Relaxed structures from a DFT study of MoF2 adsorbed on Mo(321)

They can include metastable forms and reference structures, such as a clean host or a free molecule. Learned potentials proposed many of the starting structures, and made any amorphous part.

A slab (F2Mo67), relaxed in rev-vdW-DF2 with the first 30 atoms held:
69
Lattice="9.9571 0 0 -1.9914 11.1768 0 0 0 25" pbc="T T F"
Mo 0 0 6
Mo 7.966 1.863 6
Mo 5.974 3.726 6
Mo 3.983 5.588 6
Mo 1.991 7.451 6
Mo 0 9.314 6
Mo 2.987 0.532 6.841
Mo 0.996 2.395 6.841
Mo 8.961 4.258 6.841
Mo 6.97 6.121 6.841
Mo 4.978 7.983 6.841
Mo 2.987 9.846 6.841
Mo 5.974 1.065 7.683
Mo 3.983 2.927 7.683
Mo 1.991 4.79 7.683
Mo 0 6.653 7.683
Mo 7.966 8.516 7.683
Mo 5.974 10.379 7.683
Mo 8.961 1.597 8.525
Mo 6.97 3.46 8.525
Mo 4.978 5.322 8.525
Mo 2.987 7.185 8.525
Mo 0.996 9.048 8.525
Mo -0.996 10.911 8.525
Mo 3.983 0.266 9.366
Mo 1.991 2.129 9.366
Mo 0 3.992 9.366
Mo 7.966 5.854 9.366
Mo 5.974 7.717 9.366
Mo 3.983 9.58 9.366
Mo 6.975 0.792 10.173
Mo 4.988 2.656 10.224
Mo 3.009 4.523 10.217
Mo 1.019 6.382 10.219
Mo -0.971 8.235 10.212
Mo 6.988 10.1 10.211
Mo 0.041 1.298 11.06
Mo 7.998 3.166 11.053
Mo 6.019 5.034 11.06
Mo 4.024 6.897 11.073
Mo 2.034 8.758 11.079
Mo 0.041 10.62 11.079
Mo 3.02 1.849 11.899
Mo 1.036 3.695 11.912
Mo -0.956 5.558 11.906
Mo 7.006 7.425 11.914
Mo 5 9.291 11.894
Mo 3.01 11.164 11.873
Mo 7.959 0.525 12.707
Mo 5.976 2.397 12.733
Mo 3.999 4.275 12.78
Mo 2.022 6.106 12.767
Mo 0.039 7.963 12.768
Mo 8.004 9.793 12.801
Mo 8.936 2.921 13.529
Mo 6.954 4.791 13.487
Mo 4.964 6.669 13.492
Mo 3.015 8.571 13.503
Mo 1.014 10.377 13.492
Mo 0.941 1.036 13.56
Mo 3.927 1.585 14.199
Mo 1.954 3.442 14.235
Mo -0.017 5.277 14.232
Mo 7.975 7.108 14.238
Mo 6.071 9.004 14.326
Mo 3.974 10.979 14.301
Mo 8.841 0.274 14.944
F 6.826 0.65 15.955
F 6.544 9.713 16.225

A slab (F2Mo67), relaxed in rev-vdW-DF2 with the first 30 atoms held:
69
Lattice="9.9571 0 0 -1.9914 11.1768 0 0 0 25" pbc="T T F"
Mo 0 0 6
Mo 7.966 1.863 6
Mo 5.974 3.726 6
Mo 3.983 5.588 6
Mo 1.991 7.451 6
Mo 0 9.314 6
Mo 2.987 0.532 6.841
Mo 0.996 2.395 6.841
Mo 8.961 4.258 6.841
Mo 6.97 6.121 6.841
Mo 4.978 7.983 6.841
Mo 2.987 9.846 6.841
Mo 5.974 1.065 7.683
Mo 3.983 2.927 7.683
Mo 1.991 4.79 7.683
Mo 0 6.653 7.683
Mo 7.966 8.516 7.683
Mo 5.974 10.379 7.683
Mo 8.961 1.597 8.525
Mo 6.97 3.46 8.525
Mo 4.978 5.322 8.525
Mo 2.987 7.185 8.525
Mo 0.996 9.048 8.525
Mo -0.996 10.911 8.525
Mo 3.983 0.266 9.366
Mo 1.991 2.129 9.366
Mo 0 3.992 9.366
Mo 7.966 5.854 9.366
Mo 5.974 7.717 9.366
Mo 3.983 9.58 9.366
Mo 6.971 0.788 10.171
Mo 4.991 2.662 10.232
Mo 3.008 4.523 10.218
Mo 1.014 6.378 10.217
Mo -0.97 8.236 10.214
Mo 6.985 10.107 10.214
Mo 0.034 1.316 11.061
Mo 8.004 3.167 11.076
Mo 6.022 5.038 11.068
Mo 4.023 6.894 11.069
Mo 2.032 8.759 11.074
Mo 0.038 10.62 11.064
Mo 3.034 1.843 11.891
Mo 1.036 3.692 11.921
Mo -0.956 5.554 11.924
Mo 7.007 7.433 11.91
Mo 5.012 9.305 11.92
Mo 3.001 11.174 11.872
Mo 7.957 0.538 12.705
Mo 5.979 2.398 12.745
Mo 3.987 4.27 12.788
Mo 2.014 6.105 12.765
Mo 0.021 7.965 12.773
Mo 8.014 9.794 12.801
Mo 0.983 1.055 13.519
Mo 6.933 4.826 13.485
Mo 4.942 6.68 13.484
Mo 2.975 8.556 13.481
Mo 1.008 10.375 13.487
Mo 8.91 2.973 13.639
Mo 3.985 1.54 14.222
Mo 1.99 3.445 14.234
Mo 0.01 5.299 14.234
Mo 7.924 7.182 14.239
Mo 6.029 9.053 14.29
Mo 3.911 10.959 14.299
Mo 8.905 0.458 14.89
F 8.434 2.28 15.72
F 5.195 10.22 15.938

A slab (F2Mo67), relaxed in rev-vdW-DF2 with the first 30 atoms held:
69
Lattice="9.9571 0 0 -1.9914 11.1768 0 0 0 25" pbc="T T F"
Mo 0 0 6
Mo 7.966 1.863 6
Mo 5.974 3.726 6
Mo 3.983 5.588 6
Mo 1.991 7.451 6
Mo 0 9.314 6
Mo 2.987 0.532 6.841
Mo 0.996 2.395 6.841
Mo 8.961 4.258 6.841
Mo 6.97 6.121 6.841
Mo 4.978 7.983 6.841
Mo 2.987 9.846 6.841
Mo 5.974 1.065 7.683
Mo 3.983 2.927 7.683
Mo 1.991 4.79 7.683
Mo 0 6.653 7.683
Mo 7.966 8.516 7.683
Mo 5.974 10.379 7.683
Mo 8.961 1.597 8.525
Mo 6.97 3.46 8.525
Mo 4.978 5.322 8.525
Mo 2.987 7.185 8.525
Mo 0.996 9.048 8.525
Mo -0.996 10.911 8.525
Mo 3.983 0.266 9.366
Mo 1.991 2.129 9.366
Mo 0 3.992 9.366
Mo 7.966 5.854 9.366
Mo 5.974 7.717 9.366
Mo 3.983 9.58 9.366
Mo 6.99 0.795 10.215
Mo 5 2.651 10.216
Mo 3.01 4.51 10.212
Mo 1.015 6.378 10.213
Mo -0.989 8.242 10.171
Mo 6.984 10.107 10.226
Mo 0.042 1.311 11.067
Mo 8.005 3.167 11.068
Mo 6.014 5.031 11.072
Mo 4.026 6.898 11.077
Mo 2.017 8.762 11.076
Mo 0.039 10.614 11.071
Mo 3.031 1.832 11.91
Mo 1.031 3.699 11.914
Mo -0.964 5.557 11.879
Mo 7 7.436 11.894
Mo 5.02 9.29 11.897
Mo 3.028 11.137 11.922
Mo -0.01 7.97 12.729
Mo 7.978 9.848 12.739
Mo 7.976 0.532 12.78
Mo 6.011 2.381 12.765
Mo 4.018 4.247 12.77
Mo 2.024 6.07 12.766
Mo 0.96 1.095 13.481
Mo 8.943 2.962 13.496
Mo 6.998 4.819 13.491
Mo 4.976 6.647 13.495
Mo 2.933 8.475 13.554
Mo 0.946 10.445 13.598
Mo 3.988 1.588 14.228
Mo 1.996 3.399 14.233
Mo 7.946 7.198 14.215
Mo 5.942 9.024 14.205
Mo 3.976 10.882 14.232
Mo 0.085 5.314 14.309
Mo 0.932 7.837 15.026
F 0.446 9.686 15.635
F 0.978 6.08 16.116

A slab (F2Mo67), relaxed in rev-vdW-DF2 with the first 30 atoms held:
69
Lattice="9.9571 0 0 -1.9914 11.1768 0 0 0 25" pbc="T T F"
Mo 0 0 6
Mo 7.966 1.863 6
Mo 5.974 3.726 6
Mo 3.983 5.588 6
Mo 1.991 7.451 6
Mo 0 9.314 6
Mo 2.987 0.532 6.841
Mo 0.996 2.395 6.841
Mo 8.961 4.258 6.841
Mo 6.97 6.121 6.841
Mo 4.978 7.983 6.841
Mo 2.987 9.846 6.841
Mo 5.974 1.065 7.683
Mo 3.983 2.927 7.683
Mo 1.991 4.79 7.683
Mo 0 6.653 7.683
Mo 7.966 8.516 7.683
Mo 5.974 10.379 7.683
Mo 8.961 1.597 8.525
Mo 6.97 3.46 8.525
Mo 4.978 5.322 8.525
Mo 2.987 7.185 8.525
Mo 0.996 9.048 8.525
Mo -0.996 10.911 8.525
Mo 3.983 0.266 9.366
Mo 1.991 2.129 9.366
Mo 0 3.992 9.366
Mo 7.966 5.854 9.366
Mo 5.974 7.717 9.366
Mo 3.983 9.58 9.366
Mo 6.976 0.788 10.191
Mo 4.982 2.655 10.226
Mo 3.005 4.53 10.216
Mo 1.018 6.382 10.223
Mo -0.972 8.241 10.213
Mo 6.991 10.104 10.206
Mo 0.03 1.304 11.06
Mo 8.002 3.177 11.059
Mo 6.015 5.036 11.062
Mo 4.023 6.898 11.078
Mo 2.041 8.759 11.074
Mo 0.039 10.626 11.075
Mo 4.983 0.002 11.913
Mo 2.998 1.867 11.864
Mo 1.039 3.695 11.913
Mo -0.958 5.556 11.91
Mo 7.011 7.428 11.917
Mo 5.025 9.303 11.903
Mo 7.924 0.552 12.705
Mo 5.944 2.409 12.739
Mo 3.986 4.26 12.787
Mo 2.003 6.104 12.778
Mo 0.031 7.957 12.767
Mo 8.011 9.819 12.795
Mo 0.965 1.038 13.535
Mo 8.927 2.921 13.529
Mo 6.944 4.802 13.474
Mo 4.943 6.669 13.486
Mo 2.997 8.564 13.497
Mo 1.002 10.394 13.463
Mo 2.004 3.406 14.242
Mo -0.039 5.269 14.224
Mo 7.95 7.147 14.228
Mo 3.947 1.615 14.302
Mo 6.022 9.112 14.283
Mo 4.022 10.922 14.28
Mo 8.918 0.262 15.032
F 5.132 0.857 15.848
F 8.946 0.722 16.862

A slab (F2Mo67), relaxed in rev-vdW-DF2 with the first 30 atoms held:
69
Lattice="9.9571 0 0 -1.9914 11.1768 0 0 0 25" pbc="T T F"
Mo 0 0 6
Mo 7.966 1.863 6
Mo 5.974 3.726 6
Mo 3.983 5.588 6
Mo 1.991 7.451 6
Mo 0 9.314 6
Mo 2.987 0.532 6.841
Mo 0.996 2.395 6.841
Mo 8.961 4.258 6.841
Mo 6.97 6.121 6.841
Mo 4.978 7.983 6.841
Mo 2.987 9.846 6.841
Mo 5.974 1.065 7.683
Mo 3.983 2.927 7.683
Mo 1.991 4.79 7.683
Mo 0 6.653 7.683
Mo 7.966 8.516 7.683
Mo 5.974 10.379 7.683
Mo 8.961 1.597 8.525
Mo 6.97 3.46 8.525
Mo 4.978 5.322 8.525
Mo 2.987 7.185 8.525
Mo 0.996 9.048 8.525
Mo -0.996 10.911 8.525
Mo 3.983 0.266 9.366
Mo 1.991 2.129 9.366
Mo 0 3.992 9.366
Mo 7.966 5.854 9.366
Mo 5.974 7.717 9.366
Mo 3.983 9.58 9.366
Mo 6.992 0.788 10.211
Mo 4.983 2.653 10.181
Mo 2.997 4.523 10.22
Mo 1.016 6.385 10.219
Mo -0.977 8.243 10.219
Mo 6.99 10.106 10.218
Mo 0.033 1.322 11.082
Mo 8.023 3.164 11.051
Mo 6.011 5.036 11.058
Mo 4.029 6.893 11.061
Mo 2.029 8.762 11.067
Mo 0.039 10.62 11.069
Mo 3.001 1.858 11.867
Mo 1.04 3.711 11.918
Mo -0.951 5.547 11.916
Mo 7.005 7.425 11.906
Mo 5.012 9.296 11.917
Mo 3.017 11.166 11.915
Mo 5.975 2.393 12.695
Mo 8.012 0.513 12.809
Mo 3.985 4.241 12.755
Mo 2.004 6.145 12.778
Mo 0.009 7.968 12.767
Mo 7.982 9.832 12.774
Mo 1.05 1.07 13.469
Mo 6.939 4.79 13.498
Mo 4.95 6.677 13.486
Mo 2.939 8.532 13.489
Mo 0.981 10.392 13.485
Mo 8.964 2.92 13.617
Mo 2.04 3.438 14.235
Mo 0.007 5.34 14.228
Mo 7.932 7.144 14.217
Mo 5.945 9.013 14.239
Mo 3.956 1.634 14.313
Mo 4.005 10.907 14.286
Mo 6.828 2.131 14.933
F 8.61 2.765 15.782
F 5.241 0.88 16.013
